Relaxed structures: Fm-3m SrO(100) on Fm-3m KF(100)

5 cells of SrO(100) on 5 of KF(100), with [03-1] along [01-3]; the film is strained by +2.5% and +2.5% in the plane and −1.0% along its normal. The learned potential PET-MAD placed the film on the substrate, for up to three pairs of terminations. DFT then relaxed up to 6 Å on each side of the interface, with the rest of the substrate held and the rest of the film rigid, and the same atoms of each slab alone.

The interface (35 F, 35 K, 35 O and 35 Sr atoms), relaxed in r2SCAN+rVV10:
140
Lattice="3.7311 7.4622 0 -7.4622 3.7311 0 0 0 48" pbc="T T F"
K 0 0 6.985
F -1.866 1.864 7.008
K -3.731 3.731 6.985
K 0 3.731 6.985
F -5.597 5.595 7.008
F -1.866 5.595 7.008
F 1.865 5.595 7.008
K -3.731 7.462 6.985
K 0 7.462 6.985
F -1.866 9.326 7.008
F 0.004 0.005 9.619
K -1.857 1.873 9.631
F -3.728 3.736 9.619
F 0.004 3.737 9.619
K -5.588 5.604 9.631
K -1.857 5.604 9.631
K 1.875 5.604 9.631
F -3.728 7.468 9.619
F 0.004 7.468 9.619
K -1.857 9.335 9.631
K 0 0 12.275
F -1.866 1.866 12.275
K -3.731 3.731 12.275
K 0 3.731 12.275
F -5.597 5.597 12.275
F -1.866 5.597 12.275
F 1.866 5.597 12.275
K -3.731 7.462 12.275
K 0 7.462 12.275
F -1.866 9.328 12.275
F 0 0 14.913
K -1.866 1.866 14.913
F -3.731 3.731 14.913
F 0 3.731 14.913
K -5.597 5.597 14.913
K -1.866 5.597 14.913
K 1.866 5.597 14.913
F -3.731 7.462 14.913
F 0 7.462 14.913
K -1.866 9.328 14.913
K 0 0 17.552
F -1.866 1.866 17.552
K -3.731 3.731 17.552
K 0 3.731 17.552
F -5.597 5.597 17.552
F -1.866 5.597 17.552
F 1.866 5.597 17.552
K -3.731 7.462 17.552
K 0 7.462 17.552
F -1.866 9.328 17.552
K -1.868 9.315 20.149
F -0.015 0.036 20.206
K -1.906 1.852 20.207
F -3.705 3.745 20.201
F 0.003 3.714 20.218
K -5.58 5.562 20.207
K -1.872 5.629 20.198
K 1.893 5.606 20.206
F -3.772 7.441 20.199
F 0.021 7.431 20.194
F -1.875 9.305 22.621
K -0.014 3.703 22.727
K 0.017 0.056 22.839
K -3.676 3.727 22.847
F -1.872 5.664 22.847
F -1.961 1.85 22.933
F 1.937 5.616 22.894
K -0.002 7.389 22.87
K -3.801 7.473 22.86
F -5.569 5.508 22.971
Sr -2.899 1.693 25.738
Sr -5.256 4.693 25.731
O -0.321 1.278 25.829
O -2.589 4.229 25.826
Sr 2.97 6.073 25.767
O 0.363 6.521 25.821
Sr -2.173 6.84 25.776
O -4.804 7.276 25.825
O -1.857 9.503 25.841
Sr 0.021 3.912 25.892
Sr -0.346 1.258 28.293
O -2.944 1.658 28.268
O 0.027 3.899 28.282
Sr -2.62 4.261 28.292
O -5.204 4.659 28.271
O 2.992 6.126 28.268
Sr 0.399 6.538 28.298
O -2.209 6.865 28.267
Sr -4.802 7.247 28.298
Sr -1.835 9.5 28.259
O -0.348 1.283 30.83
Sr -2.96 1.657 30.83
Sr 0.025 3.895 30.83
O -2.587 4.268 30.83
Sr -5.199 4.641 30.83
Sr 3.01 6.134 30.83
O 0.398 6.507 30.83
Sr -2.214 6.88 30.83
O -4.826 7.253 30.83
O -1.841 9.492 30.83
Sr -0.348 1.283 33.378
O -2.96 1.657 33.378
O 0.025 3.895 33.378
Sr -2.587 4.268 33.378
O -5.199 4.641 33.378
O 3.01 6.134 33.378
Sr 0.398 6.507 33.378
O -2.214 6.88 33.378
Sr -4.826 7.253 33.378
Sr -1.841 9.492 33.378
O -0.348 1.283 35.926
Sr -2.96 1.657 35.926
Sr 0.025 3.895 35.926
O -2.587 4.268 35.926
Sr -5.199 4.641 35.926
Sr 3.01 6.134 35.926
O 0.398 6.507 35.926
Sr -2.214 6.88 35.926
O -4.826 7.253 35.926
O -1.841 9.492 35.926
Sr -0.347 1.285 38.475
O -2.965 1.653 38.479
O 0.02 3.892 38.479
Sr -2.585 4.27 38.475
O -5.203 4.638 38.479
O 3.005 6.131 38.479
Sr 0.4 6.508 38.475
O -2.219 6.877 38.479
Sr -4.824 7.255 38.475
Sr -1.839 9.493 38.475
O -0.35 1.274 40.928
O -2.589 4.258 40.928
O 0.396 6.497 40.928
O -4.828 7.243 40.928
O -1.843 9.482 40.928
Sr -2.962 1.654 40.985
Sr 0.023 3.893 40.985
Sr -5.201 4.639 40.985
Sr 3.008 6.131 40.985
Sr -2.216 6.878 40.985

The strained slab of Fm-3m SrO(100) alone (35 O and 35 Sr atoms), relaxed in r2SCAN+rVV10:
70
Lattice="3.7311 7.4622 0 -7.4622 3.7311 0 0 0 28.8" pbc="T T F"
Sr -2.962 1.654 6.803
Sr 0.023 3.893 6.803
Sr -5.201 4.639 6.803
Sr 3.008 6.131 6.803
Sr -2.216 6.878 6.803
O -0.35 1.277 6.854
O -2.588 4.262 6.854
O 0.396 6.501 6.854
O -4.827 7.247 6.854
O -1.842 9.486 6.854
Sr -0.35 1.281 9.312
O -2.962 1.654 9.287
O 0.023 3.892 9.287
Sr -2.588 4.266 9.312
O -5.201 4.638 9.287
O 3.008 6.131 9.287
Sr 0.396 6.505 9.312
O -2.216 6.877 9.287
Sr -4.827 7.251 9.312
Sr -1.842 9.49 9.312
O -0.349 1.282 11.853
Sr -2.961 1.655 11.853
Sr 0.024 3.894 11.853
O -2.588 4.267 11.853
Sr -5.199 4.64 11.853
Sr 3.009 6.132 11.853
O 0.397 6.505 11.853
Sr -2.215 6.879 11.853
O -4.826 7.252 11.853
O -1.842 9.49 11.853
Sr -0.349 1.282 14.4
O -2.961 1.655 14.4
O 0.024 3.894 14.4
Sr -2.588 4.267 14.4
O -5.199 4.64 14.4
O 3.009 6.132 14.4
Sr 0.397 6.505 14.4
O -2.215 6.879 14.4
Sr -4.826 7.252 14.4
Sr -1.842 9.49 14.4
O -0.349 1.282 16.948
Sr -2.961 1.655 16.948
Sr 0.024 3.894 16.948
O -2.588 4.267 16.948
Sr -5.199 4.64 16.948
Sr 3.009 6.132 16.948
O 0.397 6.505 16.948
Sr -2.215 6.879 16.948
O -4.826 7.252 16.948
O -1.842 9.49 16.948
Sr -0.347 1.283 19.498
O -2.965 1.652 19.502
O 0.019 3.89 19.502
Sr -2.586 4.268 19.498
O -5.204 4.637 19.502
O 3.004 6.129 19.502
Sr 0.399 6.507 19.498
O -2.219 6.875 19.502
Sr -4.825 7.253 19.498
Sr -1.84 9.492 19.498
O -0.351 1.272 21.951
Sr -2.963 1.653 22.007
Sr 0.022 3.891 22.007
O -2.59 4.257 21.951
Sr -5.201 4.638 22.007
Sr 3.007 6.13 22.007
O 0.395 6.496 21.951
Sr -2.216 6.876 22.007
O -4.828 7.242 21.951
O -1.844 9.48 21.951
